Crystal record: Fr2CuAgSO3 (Cm)

Fr2CuAgSO3 was built from FrCuO2 (Cmcm; itself a constructed crystal) by replacing 50% of the Cu by Ag in an ordered pattern, then replacing 25% of the O by S in an ordered pattern.

How was it computed?
Structure relaxed by HSE06 in our DFT code. Relaxed separately: r2SCAN (our DFT code), AM05+U (VASP; U = 7 eV on Cu d) and the machine-learned potential PET-MAD-S 1.6.

Computing times, on virtual CPUs of a shared AMD EPYC server
Method | k-points | One run
HSE06 (our DFT code) | 4×4×4 | 2.7 min on 2 CPUs
r2SCAN (our DFT code) | 5×5×4 | 1.7 min on 1 CPU
AM05+U (VASP) | 5×5×4 | not given
SCAN (VASP) | 5×5×4 | not given
HISS (our DFT code) | 3×3×3 | 2.5 min on 1 CPU
PET-MAD-S 1.6 | n/a | under 1 s on 1 CPU
One run is the wall time to compute the 8-atom cell from scratch, at fixed geometry with those k-points, plus any analysis of its bands, orbitals and charges, which differs between methods. Semilocal runs correct the energies, forces and stresses of HSE06 (our DFT code) and HISS (our DFT code) for a coarse k-mesh, and a single run's time leaves them out.

The formation energy's elemental references include the S8 molecule.

Where are the atoms?
The crystal is monoclinic, Cm (No. 8), with a = 12.545 Å, b = 6.115 Å, c = 5.953 Å, β = 93.8°. Its sites are S 2a (0.3798, 0, 0.018); O 2a (0.5983, 0, 0.048), 2a (0.6131, 0, 0.515), 2a (0.4090, 0, 0.485); Ag 2a (0.5058, 0, 0.759); Cu 2a (0.5085, 0, 0.278); Fr 2a (0.1741, 0, 0.622), 2a (0.8113, 0, 0.275). Cu has 3 O at 1.81 to 1.87 and 1 S at 2.16 Å; Ag has 3 O at 1.97 to 2.05 and 1 S at 2.28 Å.

What does the calculation predict?
Property | HSE06 | r2SCAN | AM05+U | PET-MAD-S 1.6
Band gap (eV) | 2.25 | 1.07 | 1.01 | n/a
Formation energy (eV/atom) | −0.589 | −0.784 | n/a | n/a
Volume per atom (Å³) | 28.48 | 28.03 | 28.01 | 27.76

In HSE06 the gap is indirect. The hybrid HISS in our DFT code disagrees on the band gap, giving 2.85 eV.

What is known of its stability?
At 0 K, HSE06 finds no imaginary vibration at the zone centre, though PBEsol in our DFT code finds almost no stiffness against one strain.